Relaxed structures from a DFT study of one CO molecule in borophosphosilicate glass with three B and two P to 14 Si (modelled as Si28B6P4O75)

They can include metastable forms, forms that only their symmetry keeps from distorting, and reference structures, such as a clean host or a free molecule. Many lattices were held, and may come from another functional. Learned potentials proposed many of the starting structures, and made any amorphous part.

A cell of the film with one added CO (6 B, 1 C, 76 O, 4 P and 28 Si atoms), relaxed in r2SCAN+rVV10:
115
Lattice="11.6022 -0.2262 0.2442 -0.2275 11.764 -0.137 0.246 -0.1383 11.7051" pbc="T T T"
O 1.117 9.835 -0.042
Si 5.846 8.452 0.146
O 4.851 9.671 0.466
O 5.237 7.018 0.604
O 9.754 3.609 0.715
O 8.119 10.779 0.736
O 2.585 3.438 0.777
Si 9.216 0.374 0.924
Si 10.239 5.131 0.965
O 7.219 8.623 0.994
O 0.164 5.451 1.235
O 2.31 7.912 1.156
O 4.794 0.471 1.347
P 1.718 9.248 1.257
B 7.885 9.691 1.524
Si 4.28 10.68 1.569
O 2.677 10.388 1.73
O 4.464 4.776 1.84
Si 5.414 6.089 1.923
P 3.044 4.129 1.969
O 6.944 5.539 1.967
O 9.311 5.867 2.051
O 1.007 0.956 2.233
O 0.497 9.325 2.228
C 0.613 2.021 2.307
B 0.944 5.906 2.259
O 9.424 0.827 2.489
O 2.164 5.307 2.528
B 8.051 6.182 2.451
O 8.315 9.676 2.814
O 5.034 10.37 2.955
O 3.178 3.187 3.216
O 0.513 6.837 3.165
O 5.055 6.919 3.256
O 7.893 7.156 3.383
Si 0.128 8.364 3.51
Si 8.605 8.515 3.907
P 9.049 0.81 4.012
O 7.485 0.967 4.019
O 10.175 8.27 4.037
O 5.222 2.142 4.471
O 9.506 2.223 4.543
Si 4.651 10.261 4.52
Si 3.739 2.739 4.675
O 3.065 10.452 4.66
O 9.365 11.475 4.661
Si 5.015 7.217 4.838
O 0.932 8.93 4.759
Si 6.29 1.13 5.13
O 5.052 8.814 5.088
O 2.828 1.572 5.306
O 0.269 1.915 5.276
O 5.439 11.435 5.297
O 1.393 5.088 5.424
O 3.634 6.611 5.405
O 7.929 8.742 5.36
O 10.749 4.157 5.637
Si 1.821 9.975 5.579
O 3.757 4.018 5.665
B 0.083 5.311 5.7
O 6.3 6.639 5.661
Si 10.545 2.559 5.766
Si 2.879 5.336 6.026
O 1.067 11.345 6.001
Si 1.46 1.187 6.086
Si 7.489 7.527 6.342
O 6.806 1.763 6.524
O 11.323 6.273 6.547
O 8.83 6.583 6.588
O 2.384 9.111 6.818
O 9.99 2.284 7.251
P 10.166 7.03 7.296
O 10.415 8.46 7.367
O 1.441 1.819 7.57
O 2.732 5.543 7.605
O 6.985 8.033 7.779
Si 6.763 1.456 8.114
O 4.49 8.539 8.344
Si 3.065 9.265 8.257
O 5.715 0.274 8.428
O 3.185 10.854 8.515
O 8.204 0.956 8.601
Si 9.656 1.638 8.686
O 10.066 6.323 8.702
Si 5.822 7.793 8.865
O 3.597 1.699 9.012
Si 2.046 2.152 9.035
O 6.367 2.764 8.984
O 10.642 0.468 9.146
Si 2.223 5.283 9.116
O 5.554 6.214 9.11
Si 4.318 0.272 9.226
O 1.953 3.716 9.314
O 0.833 6.016 9.395
O 2.081 8.637 9.37
O 0.306 10.614 9.567
O 9.708 2.781 9.847
B 4.714 5.512 9.936
Si 11.03 6.436 10.023
O 3.391 5.854 10.063
O 1.229 1.35 10.178
Si 0.842 9.253 10.186
O 6.349 8.379 10.27
Si 11.602 0.074 10.375
Si 6.187 3.21 10.541
O 11.257 7.952 10.521
O 5.154 4.421 10.601
O 4.518 0.034 10.809
O 7.62 3.673 11.142
O 10.293 5.685 11.223
Si 8.997 2.853 11.311
O 5.644 2.024 11.493
O 10.864 0.045 11.832
B 5.061 0.84 11.776
O 8.624 1.364 11.843

A cell of the film with one added CO (6 B, 1 C, 76 O, 4 P and 28 Si atoms), relaxed in r2SCAN+rVV10:
115
Lattice="11.6022 -0.2262 0.2442 -0.2275 11.764 -0.137 0.246 -0.1383 11.7051" pbc="T T T"
O 1.5 8.834 -0.012
Si 5.81 8.55 0.097
O 10.741 0.472 0.342
O 8.357 1.539 0.307
O 4.798 9.785 0.314
O 9.822 3.636 0.635
O 5.181 7.131 0.573
O 8.313 10.805 0.724
O 2.529 3.295 0.883
Si 10.222 5.165 0.943
O 7.168 8.755 0.945
Si 9.29 0.457 1.052
O 0.155 5.482 1.212
O 4.769 0.586 1.293
P 1.915 9.128 1.449
O 2.566 10.559 1.44
Si 4.206 10.787 1.42
B 7.907 9.759 1.493
O 4.38 4.835 1.645
O 6.908 5.58 1.797
Si 5.368 6.116 1.827
P 3.041 4.097 1.979
O 2.777 8.1 2.031
O 9.274 5.806 2.067
O 0.539 9.287 2.187
B 0.909 5.86 2.286
B 7.997 6.167 2.382
O 9.468 0.836 2.631
O 2.112 5.235 2.555
O 8.26 9.716 2.805
O 4.938 10.416 2.803
O 0.48 6.804 3.174
O 5.069 6.781 3.248
O 3.361 3.269 3.27
O 7.821 7.17 3.287
Si 0.092 8.341 3.477
Si 8.552 8.508 3.837
O 10.125 8.248 3.912
P 9.028 0.756 4.126
O 7.463 0.9 4.052
Si 4.522 10.26 4.35
O 2.926 10.439 4.416
O 5.303 2.231 4.677
O 9.463 2.154 4.717
C 7.641 4.396 4.743
Si 3.793 2.792 4.76
Si 4.931 7.218 4.778
O 0.81 8.927 4.771
O 9.322 11.403 4.763
O 4.946 8.824 4.918
Si 6.279 1.047 5.18
O 0.31 1.918 5.2
O 5.271 11.411 5.201
O 2.875 1.581 5.298
O 3.536 6.618 5.32
O 7.901 8.747 5.295
O 1.294 5.048 5.458
Si 1.781 9.987 5.467
O 6.2 6.725 5.686
O 3.681 4.05 5.775
O 7.486 4.102 5.828
Si 10.554 2.412 5.912
Si 1.488 1.194 6.036
O 10.678 4.027 5.987
Si 2.784 5.385 6.022
O 1.071 11.357 5.951
B 11.597 5.02 6.055
Si 7.423 7.596 6.322
O 11.216 6.276 6.487
O 6.936 1.444 6.591
O 8.735 6.621 6.623
O 2.498 9.192 6.668
P 10.101 7.049 7.284
O 10.36 8.477 7.341
O 10.101 1.877 7.354
O 1.408 1.817 7.524
O 2.621 5.745 7.577
O 6.942 8.199 7.725
Si 6.864 1.234 8.187
Si 3.029 9.364 8.163
O 4.465 8.69 8.365
O 5.705 0.168 8.536
O 3.071 10.948 8.48
O 8.263 0.656 8.731
O 10.062 6.331 8.69
Si 9.744 1.292 8.811
Si 5.798 7.909 8.816
O 3.621 1.783 8.868
Si 2.06 2.218 8.948
O 6.527 2.631 8.934
O 5.521 6.32 8.969
Si 2.201 5.369 9.09
Si 4.25 0.33 9.202
O 1.95 3.789 9.171
O 1.966 8.685 9.155
O 10.745 0.156 9.374
O 0.827 6.072 9.514
B 4.752 5.551 9.799
O 9.774 2.518 9.888
O 3.425 5.849 10.022
Si 10.996 6.509 10.025
O 1.295 1.462 10.15
O 6.366 8.412 10.231
Si 0.966 9.123 10.325
O 0.658 10.679 10.345
Si 6.273 3.212 10.431
O 5.269 4.447 10.38
O 11.202 8.058 10.431
Si 11.765 0.116 10.638
O 4.327 0.192 10.807
O 7.703 3.663 11.049
O 10.248 5.803 11.248
Si 9.039 2.799 11.312
O 5.643 2.1 11.415
B 4.982 0.968 11.73

A cell of the film with one added CO (6 B, 1 C, 76 O, 4 P and 28 Si atoms), relaxed in r2SCAN+rVV10:
115
Lattice="11.6022 -0.2262 0.2442 -0.2275 11.764 -0.137 0.246 -0.1383 11.7051" pbc="T T T"
O 1.12 9.901 -0.041
Si 5.718 8.465 0.169
O 4.683 9.64 0.518
O 5.183 7.004 0.633
O 2.508 3.469 0.766
O 9.711 3.639 0.768
O 8.173 10.791 0.778
Si 9.279 0.38 0.941
Si 10.22 5.161 0.968
O 7.103 8.705 0.979
O 2.24 7.934 1.164
O 4.668 0.461 1.303
O 0.13 5.461 1.285
P 1.64 9.266 1.271
B 7.834 9.716 1.541
Si 4.166 10.691 1.604
O 2.565 10.399 1.838
O 4.426 4.746 1.859
Si 5.375 6.062 1.941
P 2.993 4.114 1.971
O 6.914 5.532 1.961
O 9.272 5.957 1.993
O 0.365 9.304 2.171
B 0.922 5.915 2.299
B 8.01 6.202 2.436
O 9.506 0.852 2.501
O 2.136 5.301 2.564
O 8.239 9.659 2.841
O 4.968 10.43 2.968
O 3.119 3.133 3.189
O 0.502 6.854 3.206
O 5.028 6.876 3.286
O 7.837 7.145 3.397
Si 0.07 8.38 3.503
Si 8.55 8.504 3.928
P 9.088 0.821 4.015
O 7.523 0.987 3.994
O 10.121 8.25 4.06
O 5.229 2.124 4.411
Si 4.655 10.284 4.546
O 9.531 2.229 4.569
Si 3.75 2.728 4.634
O 0.901 9.025 4.692
O 9.38 11.472 4.66
O 3.083 10.479 4.768
Si 5.006 7.219 4.859
Si 6.316 1.145 5.097
O 5.067 8.821 5.063
O 2.868 1.576 5.331
O 0.315 1.964 5.251
O 5.493 11.444 5.293
O 7.901 8.731 5.393
O 1.412 5.105 5.454
O 3.623 6.646 5.456
O 3.798 4.042 5.574
O 10.769 4.204 5.571
Si 1.781 10.001 5.598
B 0.099 5.35 5.675
O 6.28 6.637 5.699
Si 10.592 2.607 5.758
Si 2.911 5.323 6.027
O 1.048 11.383 6.022
Si 1.48 1.22 6.088
Si 7.475 7.515 6.38
O 6.811 1.808 6.487
O 11.325 6.317 6.504
O 8.822 6.576 6.611
O 2.248 9.071 6.833
O 10.096 2.389 7.273
P 10.169 7.039 7.288
O 10.389 8.476 7.358
O 1.46 1.868 7.568
O 2.812 5.425 7.619
O 6.979 8.012 7.827
Si 6.815 1.492 8.078
O 4.443 8.399 8.205
Si 3.067 9.223 8.201
O 5.82 0.269 8.413
O 3.306 10.809 8.371
O 8.28 1.046 8.533
Si 9.724 1.722 8.691
O 10.119 6.321 8.685
O 3.657 1.651 8.929
Si 5.767 7.745 8.858
Si 2.112 2.118 9.03
O 6.381 2.777 8.966
Si 4.392 0.23 9.148
Si 2.271 5.228 9.127
O 5.593 6.16 9.143
O 10.716 0.56 9.156
O 0.871 5.965 9.332
O 2.029 3.666 9.394
O 2.156 8.685 9.414
O 8.598 10.202 9.524
O 0.265 10.58 9.542
C 8.827 9.112 9.75
O 9.728 2.836 9.881
B 4.727 5.478 9.96
Si 11.088 6.406 10.004
O 3.412 5.858 10.072
O 1.343 1.26 10.167
Si 0.879 9.262 10.191
O 6.139 8.408 10.279
Si 11.647 0.07 10.37
Si 6.179 3.173 10.534
O 11.366 7.896 10.545
O 5.129 4.371 10.621
O 4.526 -0.032 10.737
O 7.597 3.636 11.165
O 10.341 5.651 11.193
Si 8.998 2.86 11.338
O 5.627 1.961 11.446
B 5.016 0.788 11.72
O 10.919 0.051 11.834
O 8.673 1.356 11.853

A cell of the film with one added CO (6 B, 1 C, 76 O, 4 P and 28 Si atoms), relaxed in r2SCAN+rVV10:
115
Lattice="11.6022 -0.2262 0.2442 -0.2275 11.764 -0.137 0.246 -0.1383 11.7051" pbc="T T T"
O 1.46 8.83 0.024
Si 5.797 8.6 0.081
O 8.371 1.541 0.346
O 4.803 9.843 0.324
O 10.754 0.472 0.372
O 5.122 7.191 0.529
O 9.816 3.657 0.683
O 8.321 10.802 0.727
O 2.541 3.33 0.833
Si 10.241 5.194 0.901
O 7.149 8.767 0.952
Si 9.301 0.452 1.083
O 0.163 5.512 1.199
O 4.73 0.617 1.322
Si 4.191 10.814 1.449
P 1.901 9.13 1.477
B 7.904 9.763 1.498
O 2.554 10.56 1.461
O 4.385 4.868 1.624
O 6.907 5.695 1.675
Si 5.348 6.172 1.773
P 3.051 4.109 1.947
O 9.274 5.929 1.952
O 2.77 8.099 2.045
O 0.535 9.291 2.229
B 0.913 5.864 2.286
B 7.994 6.273 2.276
O 2.111 5.225 2.552
O 9.467 0.802 2.669
O 8.264 9.719 2.809
O 4.924 10.442 2.832
O 3.386 3.25 3.213
O 0.479 6.793 3.187
O 5.084 6.809 3.211
O 7.814 7.186 3.262
C 7.61 3.618 3.385
Si 0.084 8.328 3.503
Si 8.548 8.51 3.844
O 10.117 8.233 3.93
O 7.473 0.776 4.117
P 9.043 0.683 4.168
O 7.452 4.261 4.31
Si 4.511 10.243 4.378
O 2.915 10.413 4.437
O 5.294 2.156 4.626
Si 3.797 2.752 4.705
O 9.431 2.086 4.779
Si 4.928 7.196 4.753
O 0.803 8.898 4.803
O 9.382 11.333 4.778
O 4.936 8.799 4.922
Si 6.268 1.005 5.206
O 2.855 1.558 5.242
O 0.297 1.906 5.202
O 3.525 6.58 5.262
O 7.876 8.717 5.294
O 5.254 11.375 5.265
O 1.3 5.008 5.476
Si 1.767 9.969 5.488
O 3.699 4.01 5.718
O 6.181 6.68 5.666
Si 10.549 2.402 5.931
Si 1.486 1.18 6.02
O 10.666 4.017 5.951
B 11.597 4.999 6.038
Si 2.808 5.343 5.99
O 1.058 11.346 5.952
Si 7.412 7.537 6.3
O 11.22 6.261 6.454
O 6.894 1.5 6.605
O 8.727 6.558 6.567
O 2.477 9.187 6.701
P 10.081 7.023 7.228
O 10.314 8.456 7.269
O 10.136 1.907 7.399
O 1.434 1.803 7.508
O 2.72 5.691 7.553
O 6.962 8.134 7.718
Si 6.855 1.281 8.205
Si 3.051 9.377 8.178
O 4.495 8.707 8.336
O 3.092 10.965 8.48
O 5.716 0.203 8.576
O 10.047 6.329 8.646
O 8.261 0.704 8.729
Si 9.747 1.316 8.845
Si 5.812 7.917 8.816
O 3.624 1.802 8.881
Si 2.056 2.215 8.942
O 6.522 2.675 8.959
Si 2.221 5.354 9.05
O 5.517 6.34 9.024
Si 4.252 0.352 9.223
O 1.915 3.785 9.159
O 2.026 8.701 9.209
O 10.724 0.158 9.406
O 0.849 6.102 9.381
B 4.746 5.562 9.839
O 9.782 2.53 9.934
O 3.409 5.828 10.028
Si 11.018 6.505 9.951
O 1.292 1.454 10.143
O 6.37 8.475 10.218
Si 0.973 9.12 10.337
O 5.277 4.473 10.436
O 11.22 8.046 10.39
O 0.649 10.673 10.354
Si 6.274 3.232 10.468
Si 11.761 0.113 10.657
O 4.303 0.216 10.83
O 7.707 3.665 11.088
O 10.31 5.749 11.164
O 5.643 2.107 11.436
Si 9.043 2.806 11.358
B 4.959 0.989 11.754

A cell of the film with one added CO (6 B, 1 C, 76 O, 4 P and 28 Si atoms), relaxed in r2SCAN+rVV10:
115
Lattice="11.6022 -0.2262 0.2442 -0.2275 11.764 -0.137 0.246 -0.1383 11.7051" pbc="T T T"
Si 5.872 8.482 0.047
O 8.288 1.506 0.243
O 10.673 0.463 0.306
O 4.883 9.73 0.292
O 5.234 7.069 0.526
O 9.787 3.58 0.605
O 8.268 10.784 0.714
O 2.511 3.258 0.882
Si 10.192 5.105 0.931
O 7.245 8.671 0.879
Si 9.224 0.448 1.019
O 0.124 5.427 1.199
O 4.771 0.506 1.288
P 1.932 8.994 1.351
O 2.623 10.404 1.405
Si 4.251 10.697 1.405
B 7.907 9.71 1.465
O 4.336 4.83 1.625
O 6.874 5.501 1.846
Si 5.348 6.086 1.812
O 2.757 7.912 1.884
P 3.018 4.067 1.977
O 9.245 5.725 2.068
O 0.562 9.163 2.095
B 0.872 5.805 2.28
B 7.976 6.112 2.379
O 0.495 0.251 2.594
C 1.461 0.849 2.627
O 9.376 0.884 2.582
O 2.067 5.179 2.561
O 8.219 9.677 2.787
O 4.973 10.329 2.794
O 0.433 6.742 3.172
O 5.034 6.81 3.201
O 3.371 3.27 3.274
O 7.82 7.124 3.271
Si 0.085 8.296 3.427
Si 8.542 8.471 3.813
O 10.122 8.25 3.859
O 7.421 0.902 4.046
P 8.986 0.782 4.089
Si 4.535 10.224 4.342
O 2.936 10.421 4.361
O 5.27 2.225 4.693
O 9.418 2.181 4.685
Si 4.91 7.184 4.75
O 0.82 8.907 4.702
O 9.309 11.428 4.704
Si 3.762 2.782 4.768
O 4.936 8.789 4.94
Si 6.25 1.045 5.18
O 0.271 1.927 5.204
O 5.263 11.393 5.187
O 2.841 1.575 5.308
O 3.51 6.587 5.29
O 7.893 8.681 5.275
Si 1.78 9.976 5.403
O 1.256 5.035 5.453
O 6.185 6.635 5.614
O 3.636 4.031 5.791
Si 10.502 2.414 5.893
O 1.041 11.335 5.875
Si 1.446 1.175 6.022
O 10.635 4.026 5.99
Si 2.747 5.373 6.014
B 11.561 5.011 6.054
Si 7.388 7.514 6.277
O 11.189 6.267 6.495
O 6.904 1.463 6.59
O 8.693 6.541 6.61
O 2.511 9.2 6.609
O 10.037 1.857 7.322
P 10.043 7.007 7.281
O 10.265 8.441 7.337
O 1.36 1.742 7.529
O 2.579 5.753 7.566
O 6.857 8.128 7.657
Si 2.981 9.337 8.128
Si 6.819 1.211 8.181
O 4.4 8.644 8.393
O 5.658 0.139 8.505
O 3.028 10.913 8.489
O 8.218 0.625 8.717
O 10.009 6.289 8.688
Si 9.694 1.273 8.781
Si 5.748 7.852 8.785
O 3.578 1.748 8.876
Si 2.016 2.181 8.939
O 6.475 2.592 8.951
O 5.458 6.266 8.955
O 1.846 8.666 9.043
O 1.903 3.759 9.118
Si 2.151 5.343 9.07
Si 4.214 0.295 9.198
O 10.706 0.145 9.34
O 0.775 6.035 9.506
O 9.718 2.508 9.849
B 4.693 5.507 9.797
O 3.366 5.807 10.019
Si 10.944 6.47 10.021
O 1.25 1.44 10.151
O 6.384 8.349 10.174
Si 0.904 9.095 10.265
O 0.591 10.65 10.33
Si 6.221 3.18 10.445
O 5.207 4.406 10.386
O 11.142 8.02 10.428
Si 11.711 0.094 10.615
O 4.318 0.149 10.801
O 7.654 3.652 11.042
O 10.206 5.761 11.248
Si 8.987 2.774 11.277
O 5.606 2.068 11.441
O 1.762 8.655 11.581
B 4.968 0.915 11.736

A cell of the film with one added CO (6 B, 1 C, 76 O, 4 P and 28 Si atoms), relaxed in r2SCAN+rVV10:
115
Lattice="11.6022 -0.2262 0.2442 -0.2275 11.764 -0.137 0.246 -0.1383 11.7051" pbc="T T T"
Si 5.756 8.564 0.133
O 1.333 8.896 0.076
O 10.643 0.354 0.28
O 8.374 1.605 0.294
O 4.709 9.779 0.286
O 9.958 3.644 0.52
O 5.155 7.12 0.573
C 10.236 9.176 0.743
O 2.503 3.429 0.852
Si 10.272 5.172 0.922
O 8.071 10.918 0.873
Si 9.23 0.477 1.057
O 9.776 8.217 1.149
O 7.019 8.825 1.098
O 0.184 5.544 1.228
O 4.819 0.593 1.294
O 2.552 10.617 1.437
Si 4.197 10.805 1.415
P 1.892 9.193 1.492
B 7.726 9.847 1.648
O 4.386 4.86 1.757
O 6.9 5.604 1.837
Si 5.367 6.152 1.861
P 3.01 4.155 2.002
O 2.773 8.142 1.998
O 9.261 5.654 2.068
B 0.908 5.926 2.318
O 0.598 9.394 2.345
B 8.031 6.143 2.39
O 9.521 0.888 2.612
O 2.108 5.303 2.608
O 4.92 10.408 2.796
O 8.148 9.763 2.936
O 0.448 6.867 3.196
O 3.253 3.249 3.258
O 5.103 6.889 3.253
O 7.933 7.15 3.299
Si 0.107 8.397 3.575
Si 8.557 8.522 3.894
O 7.496 0.983 4.009
O 10.146 8.376 3.99
P 9.059 0.838 4.104
Si 4.571 10.287 4.367
O 2.973 10.435 4.485
O 5.294 2.269 4.573
O 9.494 2.244 4.673
Si 3.786 2.815 4.73
Si 4.96 7.259 4.801
O 9.343 11.5 4.77
O 0.856 8.902 4.884
O 5.015 8.865 4.966
Si 6.3 1.133 5.122
O 0.342 1.929 5.184
O 5.336 11.472 5.159
O 2.906 1.608 5.343
O 3.549 6.672 5.322
O 7.903 8.691 5.355
O 1.341 5.075 5.482
Si 1.829 9.987 5.54
O 3.733 4.092 5.721
O 6.198 6.684 5.701
B 0.04 5.264 5.825
Si 10.586 2.437 5.881
Si 1.504 1.204 6.046
O 10.729 4.045 6.001
Si 2.837 5.414 6.023
O 1.101 11.365 5.971
Si 7.446 7.508 6.35
O 6.922 1.618 6.531
O 11.251 6.291 6.496
O 8.746 6.501 6.589
O 2.527 9.201 6.759
O 10.108 1.872 7.301
P 10.079 6.996 7.272
O 10.258 8.435 7.334
O 1.389 1.806 7.539
O 2.725 5.728 7.593
O 7.033 8.084 7.787
Si 6.853 1.343 8.122
Si 3.132 9.39 8.225
O 5.678 0.283 8.417
O 4.598 8.764 8.361
O 3.115 10.978 8.512
O 8.231 0.704 8.652
Si 9.733 1.284 8.747
O 10.056 6.27 8.677
O 3.572 1.816 8.939
O 6.534 2.705 8.943
Si 5.864 7.906 8.869
Si 2.004 2.222 8.974
O 5.5 6.342 9.047
Si 2.23 5.356 9.085
Si 4.277 0.389 9.194
O 1.897 3.795 9.159
O 10.699 0.119 9.313
O 2.17 8.683 9.299
O 0.857 6.084 9.451
O 9.793 2.503 9.826
B 4.755 5.556 9.879
Si 11.031 6.507 9.971
O 3.417 5.797 10.077
O 1.19 1.496 10.162
O 11.276 8.08 10.231
O 0.707 10.705 10.213
O 6.425 8.419 10.289
Si 1.01 9.15 10.302
Si 6.335 3.26 10.461
O 5.313 4.481 10.477
Si 11.708 0.087 10.588
O 4.47 0.224 10.784
O 7.786 3.724 11.022
Si 9.107 2.826 11.26
O 10.318 5.877 11.257
O 5.75 2.132 11.46
B 5.089 0.99 11.735

A cell of the film with one added CO (6 B, 1 C, 76 O, 4 P and 28 Si atoms), relaxed in r2SCAN+rVV10:
115
Lattice="11.586 -0.1033 0.2494 -0.1051 11.793 0.2544 0.2481 0.2535 11.7058" pbc="T T T"
O 8.381 1.17 0.446
Si 7.284 2.374 0.421
O -0.019 9.663 0.448
Si 1.849 6.974 0.73
O 2.154 8.596 0.797
O 0.269 6.726 0.892
O 1.892 11.075 0.894
O 5.892 1.759 1.02
O 9.563 7.988 1.058
Si 5.422 10.321 1.212
O 7.768 3.607 1.323
O 7.018 10.643 1.262
B 5.942 7.668 1.351
O 5.183 8.783 1.629
O 0.086 0.92 1.67
O 9.572 5.435 1.8
Si 10.389 6.796 1.79
O 2.707 6.255 1.902
Si 1.437 0.087 1.952
O 2.578 1.132 2.334
Si 8.941 4.056 2.34
O 4.769 11.335 2.297
Si 5.529 0.996 2.402
O 10.019 2.852 2.378
O 6.157 6.797 2.378
O 9.355 0.261 2.942
Si 10.516 1.407 2.883
O 6.843 0.87 3.3
O 4.539 1.882 3.325
O 10.658 7.321 3.335
B 3.186 1.738 3.378
O 1.061 10.81 3.382
Si 2.726 6.248 3.526
O 8.281 4.301 3.79
Si 5.702 7.065 3.929
Si 8.124 0.223 3.994
O 1.407 7.144 3.954
O 4.09 6.904 4.069
O 2.554 4.799 4.175
O 11.002 1.587 4.442
O 2.506 2.234 4.443
P 11.487 6.574 4.436
O 6.063 8.548 4.416
O 11.284 5.132 4.461
B 1.468 10.547 4.654
O 6.528 6.029 4.831
O 7.724 10.518 4.754
Si 7.555 4.821 5.124
O 2.719 10.911 5.066
O 8.535 1.166 5.25
Si 2.821 3.615 5.233
Si 6.506 9.703 5.434
O 0.567 9.928 5.47
Si 10.007 1.628 5.724
O 4.354 3.766 5.714
O 11.107 7.35 5.721
O 5.275 10.735 5.666
O 6.724 3.601 5.77
B 5.503 3.17 6.173
O 8.677 5.29 6.215
Si 0.296 8.602 6.33
Si 3.783 10.768 6.288
O 9.985 3.039 6.466
O 1.819 3.607 6.508
O 10.513 0.517 6.815
O 1.688 7.997 6.844
O 6.988 9.041 6.829
O 3.705 0.221 7.029
O 5.471 2.128 7.046
O 3.586 9.402 7.11
Si 9.44 4.319 7.273
B 2.767 8.432 7.57
O 0.894 1.389 7.777
O 10.866 8.804 7.763
Si 4.362 1.379 7.947
Si 1.715 2.798 7.906
O 10.763 5.013 7.965
P 11.021 0.768 8.281
O 3.177 2.378 8.423
O 8.385 3.935 8.42
Si 7.26 9.352 8.387
O 8.709 10.062 8.567
O 3.071 7.819 8.735
O 5.826 4.467 8.904
O 1.042 6.142 8.907
Si 10.245 9.72 8.908
O 6.065 10.305 8.915
O 0.886 3.712 8.955
O 3.563 5.26 8.993
O 11.114 11.099 9.042
O 10.196 1.614 9.13
O 5.092 0.815 9.261
P 11.565 4.891 9.316
B 4.896 5.381 9.313
O 7.298 8 9.257
Si 2.553 6.469 9.435
Si 7.329 4.279 9.566
O 5.255 6.5 10.031
Si 5.869 11.4 10.09
O 7.691 5.667 10.337
O 10.407 8.912 10.297
O 2.019 10.159 10.336
Si 6.767 6.989 10.392
O 10.769 4.941 10.528
O 7.366 11.834 10.541
O 7.234 3.081 10.622
O 2.554 6.62 11.032
O 5.127 10.807 11.409
C 3.952 3.73 11.503
O 3.009 3.112 11.641
O 6.728 7.726 11.82
Si 10.346 9.44 11.818
P 1.734 10.076 11.758
O 9.534 10.819 11.812
Si 8.21 11.711 11.919

A cell of the film with one added CO (6 B, 1 C, 76 O, 4 P and 28 Si atoms), relaxed in r2SCAN+rVV10:
115
Lattice="11.586 -0.1033 0.2494 -0.1051 11.793 0.2544 0.2481 0.2535 11.7058" pbc="T T T"
O 8.384 1.148 0.445
Si 7.292 2.357 0.423
O -0.026 9.663 0.432
C 1.471 3.579 0.604
Si 1.855 6.994 0.729
O 2.154 8.617 0.792
O 0.277 6.744 0.896
O 1.877 11.091 0.853
O 5.894 1.754 1.014
O 9.563 7.975 1.052
Si 5.416 10.303 1.196
O 7.012 10.623 1.248
O 7.778 3.592 1.322
B 5.944 7.654 1.353
O 5.178 8.765 1.615
O 0.09 0.925 1.674
O 9.589 5.417 1.788
Si 10.392 6.787 1.787
Si 1.447 0.089 1.928
O 2.73 6.292 1.897
O 2.595 1.141 2.282
Si 8.945 4.05 2.342
O 4.764 11.319 2.28
Si 5.53 0.977 2.388
O 10.014 2.839 2.401
O 6.146 6.784 2.385
O 9.366 0.244 2.946
Si 10.521 1.396 2.897
O 6.846 0.839 3.282
B 3.19 1.735 3.343
O 4.545 1.855 3.324
O 10.645 7.305 3.336
O 1.089 10.811 3.359
Si 2.726 6.258 3.521
O 8.273 4.317 3.781
O 1.399 7.141 3.948
Si 5.695 7.066 3.934
Si 8.128 0.213 3.99
O 4.083 6.916 4.083
O 2.557 4.803 4.154
O 2.493 2.236 4.392
P 11.48 6.569 4.44
O 6.073 8.551 4.403
O 11.007 1.567 4.457
O 11.279 5.128 4.485
B 1.488 10.544 4.633
O 6.515 6.03 4.841
O 7.741 10.512 4.769
O 2.74 10.901 5.046
Si 7.544 4.821 5.12
O 8.527 1.18 5.233
Si 2.813 3.606 5.199
Si 6.516 9.696 5.433
O 0.582 9.931 5.448
Si 9.998 1.624 5.728
O 4.347 3.744 5.685
O 11.104 7.362 5.716
O 5.288 10.732 5.665
O 6.717 3.596 5.76
B 5.496 3.158 6.155
O 8.667 5.287 6.211
Si 0.298 8.614 6.319
Si 3.793 10.757 6.278
O 9.991 3.04 6.463
O 1.811 3.586 6.473
O 10.467 0.51 6.831
O 1.679 8 6.849
O 6.986 9.021 6.825
O 3.703 0.207 7.018
O 5.464 2.122 7.035
O 3.594 9.386 7.092
Si 9.438 4.32 7.265
B 2.779 8.413 7.554
O 10.862 8.828 7.742
O 0.877 1.373 7.752
Si 4.354 1.371 7.935
Si 1.704 2.781 7.872
O 10.748 5.035 7.96
P 11.004 0.765 8.286
O 3.162 2.364 8.397
O 8.386 3.922 8.41
Si 7.243 9.332 8.386
O 8.694 10.034 8.581
O 3.11 7.772 8.698
O 0.864 3.7 8.905
O 5.828 4.444 8.924
O 1.056 6.129 8.893
Si 10.236 9.712 8.907
O 6.055 10.299 8.902
O 3.563 5.219 9.04
O 10.2 1.622 9.145
O 11.091 11.099 9.056
O 5.083 0.808 9.249
P 11.568 4.888 9.297
B 4.894 5.345 9.347
O 7.252 7.978 9.252
Si 2.563 6.452 9.434
Si 7.342 4.266 9.566
O 5.253 6.445 10.097
Si 5.859 11.393 10.078
O 7.711 5.658 10.328
O 10.411 8.889 10.286
O 2.006 10.141 10.311
Si 6.768 6.967 10.405
O 10.794 4.928 10.525
O 7.355 11.83 10.532
O 7.25 3.073 10.626
O 2.549 6.651 11.024
O 5.12 10.79 11.395
O 2.258 3.255 11.492
P 1.725 10.079 11.736
O 6.751 7.708 11.831
Si 10.342 9.423 11.805
O 9.522 10.797 11.789
Si 8.203 11.695 11.907
